Relaxed structures: Fm-3m NaCl(110) on P21/c Sr2B2O5(001)

2 cells of NaCl(110) on 1 of Sr2B2O5(001), with [001] along [010]; the film is strained by −1.6% and −3.9% in the plane and +2.1% along its normal. The learned potential PET-MAD placed the film on the substrate, for up to three pairs of terminations. DFT then relaxed up to 6 Å on each side of the interface, with the rest of the substrate held and the rest of the film rigid, and the same atoms of each slab alone.

The interface (16 B, 20 Cl, 20 Na, 40 O and 16 Sr atoms), relaxed in r2SCAN+rVV10:
112
Lattice="5.3353 0 0 0 7.7226 0 0 0 56" pbc="T T F"
O 4.655 6.994 7.061
Sr 3.099 1.355 7.325
O 1.507 3.147 7.345
O 4.436 3.324 7.519
Sr 2.914 5.225 7.576
B 0.358 3.571 7.908
B 0.14 7.442 8.031
O 1.495 7.328 8.152
O 4.725 0.465 9.038
O 0.604 4.434 9.06
O 3.778 5.241 9.893
B 5.131 5.141 10.011
B 4.945 1.266 10.182
Sr 2.409 7.31 10.605
O 3.793 1.725 10.744
O 0.817 1.459 10.752
Sr 2.191 3.531 10.946
O 0.537 5.647 11.038
O 3.176 7.284 12.963
Sr 4.854 1.72 13.054
O 3.486 3.795 13.209
O 1.132 3.505 13.286
Sr 5.094 5.646 13.39
B 2.296 3.959 13.826
B 2.42 0.102 13.958
O 1.073 0.01 14.096
O 3.22 0.867 14.881
O 2.116 4.722 15.012
O 4.263 5.579 15.797
B 2.916 5.487 15.935
B 3.039 1.631 16.067
Sr 0.241 7.666 16.503
O 4.203 2.085 16.606
O 1.849 1.794 16.684
Sr 0.482 3.87 16.839
O 2.16 6.029 16.93
O 4.827 7.639 18.864
Sr 3.149 2.075 18.956
O 4.517 4.151 19.11
O 1.536 3.86 19.188
Sr 2.909 6.001 19.291
B 0.372 4.314 19.727
B 0.248 0.458 19.86
O 1.595 0.366 19.998
O 4.783 1.223 20.782
O 0.552 5.078 20.914
O 3.74 5.935 21.698
B 5.088 5.843 21.836
B 4.964 1.986 21.968
Sr 2.426 0.299 22.404
O 3.8 2.441 22.508
O 0.819 2.15 22.585
Sr 2.186 4.225 22.74
O 0.508 6.384 22.832
O 3.111 0.194 24.733
Sr 4.864 2.457 24.91
O 3.509 4.518 24.947
O 1.161 4.252 25.179
Sr 5.088 6.381 25.151
B 2.361 4.709 25.626
B 2.398 0.747 25.744
O 1.049 0.706 25.915
O 3.22 1.452 26.663
O 2.279 5.492 26.809
O 4.432 6.343 27.59
B 3.091 6.229 27.748
B 3.236 2.372 27.75
O 4.472 2.882 27.933
Sr 0.464 0.716 28.314
O 2.154 2.587 28.537
Sr 0.632 4.606 28.489
O 2.337 6.715 28.767
Na 2.805 2.652 30.752
Cl 0.039 6.524 30.931
Na 2.735 6.618 30.94
Cl 0.114 2.649 30.993
Cl 2.737 4.606 32.83
Na 0.081 0.744 32.923
Cl 2.749 0.779 32.884
Na 0.07 4.596 32.908
Cl 0.072 2.685 34.924
Na 2.739 2.697 34.882
Cl 0.076 6.537 34.907
Na 2.744 6.541 34.879
Na 0.074 0.753 36.906
Cl 2.741 0.753 36.906
Na 0.074 4.615 36.906
Cl 2.741 4.615 36.906
Cl 0.074 2.684 38.91
Na 2.741 2.684 38.91
Cl 0.074 6.545 38.91
Na 2.741 6.545 38.91
Na 0.074 0.753 40.915
Cl 2.741 0.753 40.915
Na 0.074 4.615 40.915
Cl 2.741 4.615 40.915
Cl 0.074 2.684 42.92
Na 2.741 2.684 42.92
Cl 0.074 6.545 42.92
Na 2.741 6.545 42.92
Na 0.074 0.755 44.888
Cl 2.741 0.753 44.944
Na 0.074 4.616 44.888
Cl 2.741 4.614 44.944
Cl 0.073 2.684 46.886
Cl 0.073 6.546 46.886
Na 2.74 2.686 47.005
Na 2.74 6.548 47.005
Na 0.071 0.751 48.752
Na 0.071 4.613 48.752
Cl 2.741 0.753 48.973
Cl 2.741 4.615 48.973

The strained slab of Fm-3m NaCl(110) alone (20 Cl and 20 Na atoms), relaxed in r2SCAN+rVV10:
40
Lattice="5.3353 0 0 0 7.7226 0 0 0 32" pbc="T T F"
Cl 0.069 2.692 6.94
Cl 0.069 6.553 6.94
Na 2.735 2.692 7.159
Na 2.735 6.554 7.159
Na 0.07 0.763 8.908
Na 0.07 4.625 8.908
Cl 2.737 0.764 9.026
Cl 2.737 4.625 9.026
Cl 0.07 2.693 10.971
Na 2.738 2.696 11.021
Cl 0.07 6.554 10.971
Na 2.738 6.557 11.021
Na 0.071 0.763 12.992
Cl 2.739 0.763 12.992
Na 0.071 4.625 12.992
Cl 2.739 4.625 12.992
Cl 0.071 2.694 14.997
Na 2.739 2.694 14.997
Cl 0.071 6.555 14.997
Na 2.739 6.555 14.997
Na 0.071 0.763 17.002
Cl 2.739 0.763 17.002
Na 0.071 4.625 17.002
Cl 2.739 4.625 17.002
Cl 0.071 2.694 19.006
Na 2.739 2.694 19.006
Cl 0.071 6.555 19.006
Na 2.739 6.555 19.006
Na 0.071 0.765 20.975
Cl 2.739 0.763 21.03
Na 0.071 4.626 20.975
Cl 2.739 4.624 21.03
Cl 0.071 2.694 22.973
Cl 0.071 6.556 22.973
Na 2.738 2.696 23.092
Na 2.738 6.558 23.092
Na 0.068 0.761 24.838
Na 0.068 4.623 24.838
Cl 2.738 0.763 25.06
Cl 2.738 4.625 25.06
